Relaxed point defects in Cu2HgIn2S5 (Cm)

Each is one defect in a periodic cell, named by the atoms that it adds and removes. Nearby atoms may have rearranged, and its site needn't be the most stable one. Unless it was free, the lattice is the bulk crystal's, which may come from another functional.

Sn in place of one Cu atom (Cu9Hg5In10S25Sn, charge +2, atomic moments summing to 0.8 μB), relaxed in r2SCAN:
50
Lattice="-1.4959 7.9321 5.3887 8.8516 1.983 5.4122 2.9917 3.966 -10.7775" pbc="T T T"
In 4.061 6.022 -7.431
S 1.812 5.853 -6.478
In 7.803 5.949 -6.465
S 5.558 5.954 -5.442
Cu 1.521 3.934 -5.306
Cu 1.517 7.768 -5.291
S 9.467 5.955 -4.613
Cu 5.196 3.975 -4.321
Cu 5.173 7.935 -4.324
S 3.02 3.993 -3.597
S 2.998 7.913 -3.562
S 3.065 11.877 -3.433
Hg 9.17 8.115 -3.011
S 6.634 3.966 -2.523
S 6.622 7.951 -2.537
S 6.622 11.88 -2.533
In 2.683 2.017 -2.162
In 2.587 5.929 -2.087
In 2.575 9.81 -2.016
S 10.69 11.521 -1.255
S 0.327 6.032 -1.11
S 0.32 9.929 -1.071
In 6.36 5.963 -1.027
In 6.351 9.904 -0.99
S 4.065 1.955 -0.08
S 4.071 5.944 -0.069
Cu 0.036 7.971 0.041
S 4.072 9.912 -0.031
Cu 0.032 4.12 0.059
S 8.146 6.005 0.666
S 8.144 9.913 0.695
Cu 3.688 3.949 1.015
Cu 3.676 7.92 1.068
S 1.518 3.933 1.775
S 1.485 7.932 1.807
Hg 7.597 4.024 2.14
Hg 7.699 7.931 2.302
Hg 7.691 11.761 2.37
S 5.11 3.968 2.84
S 5.135 7.935 2.858
In 1.17 5.92 3.221
S 9.203 4.305 4.127
In 4.861 5.957 4.358
In 4.875 9.915 4.373
S 2.557 5.928 5.299
S 6.655 5.933 6.044
S 6.667 9.938 6.085
Cu 2.193 7.905 6.423
Hg 6.121 7.954 7.538
Sn 7.37 9.905 10.641

Cr in place of one Cu atom (CrCu9Hg5In10S25, charge +3, atomic moments summing to 1.7 μB), loosely relaxed in r2SCAN:
50
Lattice="-1.4959 7.9321 5.3887 8.8516 1.983 5.4122 2.9917 3.966 -10.7775" pbc="T T T"
In 4.082 6.002 -7.462
S 1.822 5.943 -6.488
In 7.855 5.949 -6.424
S 5.574 5.926 -5.458
Cu 1.516 3.983 -5.34
Cu 1.494 7.917 -5.342
S 9.65 5.937 -4.684
Cu 5.166 3.958 -4.32
Cu 5.168 7.903 -4.327
S 2.982 3.957 -3.579
S 2.986 7.904 -3.586
S 2.944 11.897 -3.611
Hg 9.155 8.038 -3.037
S 6.625 3.975 -2.535
S 6.627 7.915 -2.547
S 6.577 11.887 -2.531
In 2.645 1.985 -2.119
In 2.588 5.927 -2.09
In 2.563 9.84 -2.091
S 0.318 5.95 -1.094
S 0.316 9.94 -1.089
S 10.613 11.861 -1.121
In 6.361 5.951 -1.002
In 6.332 9.888 -1.015
S 4.06 1.982 -0.061
S 4.066 5.953 -0.062
S 4.041 9.92 -0.082
Cu 0.025 3.976 0.034
Cu 0.038 7.949 0.015
S 8.156 5.969 0.699
S 8.127 9.91 0.676
Cu 3.675 3.972 1.054
Cu 3.679 7.939 1.059
S 1.488 3.971 1.806
S 1.485 7.934 1.805
Hg 7.586 4.006 2.187
Hg 7.695 7.934 2.3
Hg 7.656 11.739 2.363
S 5.112 3.975 2.875
S 5.129 7.946 2.856
In 1.117 5.96 3.263
S 9.156 3.983 4.301
In 4.853 5.974 4.373
In 4.866 9.926 4.371
S 2.545 5.924 5.311
S 6.65 5.938 6.079
S 6.666 9.941 6.083
Cu 2.152 7.916 6.427
Hg 6.076 7.955 7.533
Cr 7.338 9.902 10.756

Cr in place of one Cu atom (CrCu9Hg5In10S25, charge +1, atomic moments summing to 3.3 μB), relaxed in r2SCAN:
50
Lattice="-1.4959 7.9321 5.3887 8.8516 1.983 5.4122 2.9917 3.966 -10.7775" pbc="T T T"
In 4.028 5.967 -7.511
In 7.763 5.94 -6.462
S 1.814 9.758 -6.473
S 5.501 5.918 -5.48
Cu 1.522 3.945 -5.352
Cu 1.504 7.805 -5.314
S 9.535 5.947 -4.76
Cu 5.158 3.946 -4.315
Cu 5.168 7.903 -4.33
S 2.967 3.961 -3.578
S 2.986 7.895 -3.579
S 3.024 11.889 -3.599
Hg 9.171 7.985 -3.125
S 6.629 3.969 -2.533
S 6.619 7.909 -2.536
S 6.617 11.877 -2.539
In 2.61 1.999 -2.094
In 2.559 5.934 -2.092
In 2.559 9.87 -2.12
S 0.321 2.133 -1.103
S 0.306 5.99 -1.1
S 10.634 7.869 -1.111
In 6.354 5.941 -0.999
In 6.336 9.893 -1.018
S 4.071 1.989 -0.059
S 4.051 5.957 -0.071
S 4.035 9.911 -0.091
Cu 0.029 7.962 0.028
Cu 0.016 4.067 0.086
S 8.147 5.945 0.694
S 8.122 9.893 0.677
Cu 3.674 3.98 1.06
Cu 3.664 7.94 1.068
S 1.492 3.98 1.821
S 1.465 7.942 1.821
Hg 7.656 3.989 2.271
Hg 7.706 7.921 2.287
Hg 7.7 11.858 2.272
S 5.115 3.982 2.868
S 5.125 7.948 2.863
In 1.108 5.956 3.291
S 9.16 11.903 4.29
In 4.871 5.973 4.381
In 4.879 9.927 4.386
S 2.572 5.919 5.316
S 6.64 5.991 6.099
S 6.659 9.936 6.102
Cu 2.209 7.915 6.413
Hg 6.179 7.984 7.676
Cr 7.367 9.915 10.708

Cr in place of one Cu atom (CrCu9Hg5In10S25, charge -1, atomic moments summing to 3.2 μB), relaxed in r2SCAN:
50
Lattice="-1.4959 7.9321 5.3887 8.8516 1.983 5.4122 2.9917 3.966 -10.7775" pbc="T T T"
In 4.024 5.98 -7.473
S 1.829 9.904 -6.468
In 7.841 5.951 -6.392
S 5.538 5.94 -5.466
Cu 1.512 3.974 -5.352
Cu 1.518 7.933 -5.343
S 9.652 5.972 -4.735
Cu 5.166 3.969 -4.333
Cu 5.148 7.892 -4.302
S 2.981 3.971 -3.59
S 2.962 7.917 -3.565
S 2.812 11.889 -3.516
Hg 9.2 7.935 -3.119
S 6.633 4.027 -2.569
S 6.614 7.972 -2.532
S 6.596 11.895 -2.51
In 2.548 1.991 -2.137
In 2.552 5.934 -2.104
In 2.525 9.878 -2.064
S 0.32 1.996 -1.107
S 0.317 5.948 -1.085
S 10.629 7.936 -1.063
In 6.362 5.979 -1.02
In 6.361 9.926 -0.978
S 4.062 2.089 -0.149
S 4.051 5.973 -0.09
S 4.05 9.917 -0.065
Cu 0.02 3.964 0.021
Cu 0.014 7.923 0.039
S 8.137 5.955 0.683
S 8.151 9.936 0.702
Cu 3.661 4.014 1.067
Cu 3.673 7.94 1.061
S 1.474 3.963 1.8
S 1.484 7.935 1.809
Hg 7.719 3.946 2.247
Hg 7.695 7.933 2.284
Hg 7.713 11.937 2.27
S 5.133 3.925 2.832
S 5.119 7.919 2.847
In 1.057 5.946 3.256
In 4.891 5.92 4.339
In 4.894 9.95 4.328
S 9.128 11.894 4.341
S 2.574 5.841 5.252
Cu -1.461 7.945 5.365
S 6.648 5.941 6.061
S 6.643 9.877 6.069
Cr 2.051 7.937 6.367
Hg 6.207 7.922 7.687

Cr in place of one Cu atom (CrCu9Hg5In10S25, charge -3, atomic moments summing to 1.9 μB), loosely relaxed in r2SCAN:
50
Lattice="-1.4959 7.9321 5.3887 8.8516 1.983 5.4122 2.9917 3.966 -10.7775" pbc="T T T"
In 3.928 5.995 -7.419
S 1.999 9.781 -6.61
In 7.962 5.913 -5.921
S 5.327 5.992 -5.413
S 10.495 5.889 -5.022
Cu 5.072 4 -4.335
Cu 5.031 7.956 -4.289
S 2.871 4.029 -3.619
S 2.824 7.958 -3.575
Hg 8.946 7.451 -3.306
S 3.182 11.891 -3.342
Hg 8.99 4.574 -3.136
S 6.667 11.923 -2.526
S 6.384 3.922 -2.447
S 6.337 8.021 -2.402
In 2.695 2.022 -2.207
In 2.517 5.972 -2.095
In 2.486 9.879 -2.021
S 0.468 2.051 -1.211
S 10.502 7.992 -1.153
In 6.297 5.967 -1.018
In 6.33 10.031 -0.972
S 4.034 1.921 -0.086
S 3.985 5.917 -0.058
Cu 10.304 6.021 -0.026
S 4.011 9.938 -0.024
Cu 10.208 9.911 0.04
S 8.085 5.971 0.669
S 8.046 10.147 0.776
Cu 3.687 3.906 1.076
Cu 3.687 7.925 1.07
S 1.47 3.887 1.737
S 1.477 7.922 1.756
Hg 7.729 8.062 2.157
Hg 7.601 3.981 2.303
S 5.077 3.887 2.88
S 5.122 7.896 2.878
In 1.236 5.877 3.176
S 9.111 7.923 4.291
S 9.108 11.917 4.327
In 4.951 5.867 4.36
In 4.874 9.871 4.423
S 2.603 5.901 5.281
Cr -0.777 7.891 5.288
Cu 8.818 5.933 5.407
Cu 8.815 9.919 5.384
S 6.642 5.803 6.114
S 6.63 9.877 6.133
Cu 2.282 7.857 6.438
Hg 6.176 7.79 7.66

Cr in place of one Cu atom (CrCu9Hg5In10S25, charge -2, atomic moments summing to 2.6 μB), loosely relaxed in r2SCAN:
50
Lattice="-1.4959 7.9321 5.3887 8.8516 1.983 5.4122 2.9917 3.966 -10.7775" pbc="T T T"
In 3.923 5.945 -7.436
S 1.984 9.676 -6.631
In 7.92 6.211 -5.976
S 5.377 5.948 -5.436
S 10.357 5.802 -5.17
Cu 5.065 3.974 -4.311
Cu 5.062 7.922 -4.287
S 2.863 4.03 -3.642
S 2.845 7.932 -3.6
Hg 8.92 7.471 -3.47
S 3.115 11.856 -3.394
Hg 9.068 4.545 -3.085
S 6.384 3.925 -2.44
S 6.404 8.014 -2.42
S 6.598 12.037 -2.381
In 2.693 2.032 -2.196
In 2.521 5.967 -2.102
In 2.499 9.846 -2.032
S 10.447 7.902 -1.278
S 0.45 2.091 -1.193
In 6.291 5.965 -1.017
S 0.293 9.88 -1.035
In 6.336 10.018 -0.939
S 4.042 1.912 -0.07
S 3.983 5.938 -0.063
Cu 10.292 5.983 -0.063
Cu 10.211 9.799 -0.015
S 4.017 9.921 -0.024
Cu 0.004 3.975 0.062
S 8.084 5.98 0.667
S 8.079 10.102 0.777
Cu 3.698 3.923 1.045
Cu 3.682 7.926 1.091
S 1.525 3.871 1.781
S 1.483 7.913 1.784
Hg 7.739 8.056 2.188
Hg 7.664 4.011 2.297
S 5.135 3.992 2.832
S 5.142 7.93 2.9
In 1.253 5.876 3.214
S 9.115 7.908 4.3
In 4.964 5.924 4.398
In 4.874 9.894 4.443
Cr -0.851 7.834 5.189
S 2.628 5.916 5.323
Cu 8.808 9.873 5.409
S 6.663 5.89 6.151
S 6.63 9.886 6.159
Cu 2.248 7.873 6.525
Hg 6.067 7.864 7.732

Cr in place of one Cu atom (CrCu9Hg5In10S25, atomic moments summing to 3.9 μB), relaxed in r2SCAN:
50
Lattice="-1.4959 7.9321 5.3887 8.8516 1.983 5.4122 2.9917 3.966 -10.7775" pbc="T T T"
In 4.013 5.97 -7.47
S 1.809 9.898 -6.488
In 7.839 5.96 -6.395
S 5.535 5.929 -5.475
Cu 1.512 3.961 -5.353
Cu 1.513 7.931 -5.346
S 9.636 5.981 -4.72
Cu 5.165 3.963 -4.325
Cu 5.147 7.878 -4.295
S 2.977 3.977 -3.592
S 2.961 7.932 -3.569
S 2.834 11.89 -3.52
Hg 9.205 7.961 -3.117
S 6.639 3.996 -2.55
S 6.62 7.943 -2.523
S 6.641 11.896 -2.494
In 2.542 1.989 -2.147
In 2.547 5.942 -2.112
In 2.522 9.887 -2.07
S 0.305 5.929 -1.096
S 10.618 7.931 -1.059
In 6.348 5.958 -1.014
In 6.352 9.915 -0.988
S 4.067 2.098 -0.156
S 4.043 5.973 -0.091
S 4.044 9.916 -0.075
Cu 0.027 3.945 0.024
Cu 0.026 7.909 0.034
S 8.13 5.963 0.684
S 8.139 9.937 0.702
Cu 3.658 4.018 1.07
Cu 3.671 7.942 1.06
S 1.474 3.949 1.802
S 1.484 7.925 1.806
Hg 7.714 3.977 2.256
Hg 7.718 7.958 2.276
Hg 7.729 11.957 2.266
S 5.135 3.953 2.836
S 5.126 7.939 2.854
In 1.051 5.936 3.253
S 9.158 3.954 4.294
In 4.879 5.941 4.349
In 4.884 9.942 4.348
S 9.125 11.883 4.335
S 2.571 5.827 5.247
Cu -1.474 7.924 5.385
S 6.647 5.959 6.059
S 6.646 9.911 6.065
Cr 2.098 7.936 6.381
Hg 6.229 7.944 7.663

Cr in place of one Cu atom (CrCu9Hg5In10S25, charge +2, atomic moments summing to 2.5 μB), relaxed in r2SCAN:
50
Lattice="-1.4959 7.9321 5.3887 8.8516 1.983 5.4122 2.9917 3.966 -10.7775" pbc="T T T"
In 4.049 6.007 -7.478
In 7.769 5.934 -6.478
S 5.521 5.924 -5.464
Cu 1.518 3.983 -5.354
Cu 1.494 7.927 -5.351
Cr 11.78 5.935 -5.313
S 9.514 5.926 -4.73
Cu 5.159 3.95 -4.315
Cu 5.167 7.906 -4.323
S 2.969 3.97 -3.579
S 2.979 7.922 -3.593
S 3.036 11.914 -3.582
Hg 9.156 7.997 -3.081
S 6.623 3.973 -2.532
S 6.622 7.904 -2.533
S 6.611 11.866 -2.543
In 2.645 1.996 -2.109
In 2.577 5.949 -2.097
In 2.571 9.871 -2.103
S 0.324 1.979 -1.095
S 0.318 5.937 -1.094
S 10.645 7.936 -1.085
S 0.322 9.939 -1.105
S 10.643 11.885 -1.11
In 6.358 5.94 -0.987
In 6.342 9.886 -1.014
S 4.076 1.995 -0.06
S 4.056 5.96 -0.07
S 4.046 9.921 -0.085
Cu 0.026 3.964 0.032
Cu 0.042 7.945 0.008
S 8.153 5.947 0.706
S 8.125 9.896 0.686
Cu 3.67 3.984 1.059
Cu 3.674 7.943 1.061
S 1.482 3.987 1.811
S 1.479 7.948 1.804
Hg 7.642 3.98 2.239
Hg 7.7 7.916 2.3
Hg 7.666 11.777 2.34
S 5.122 3.975 2.86
S 5.128 7.946 2.858
In 1.123 5.976 3.275
In 4.859 5.965 4.366
In 4.881 9.925 4.378
S 2.562 5.92 5.313
S 6.649 5.936 6.073
S 6.674 9.932 6.083
Cu 2.207 7.918 6.402
Hg 6.13 7.951 7.574
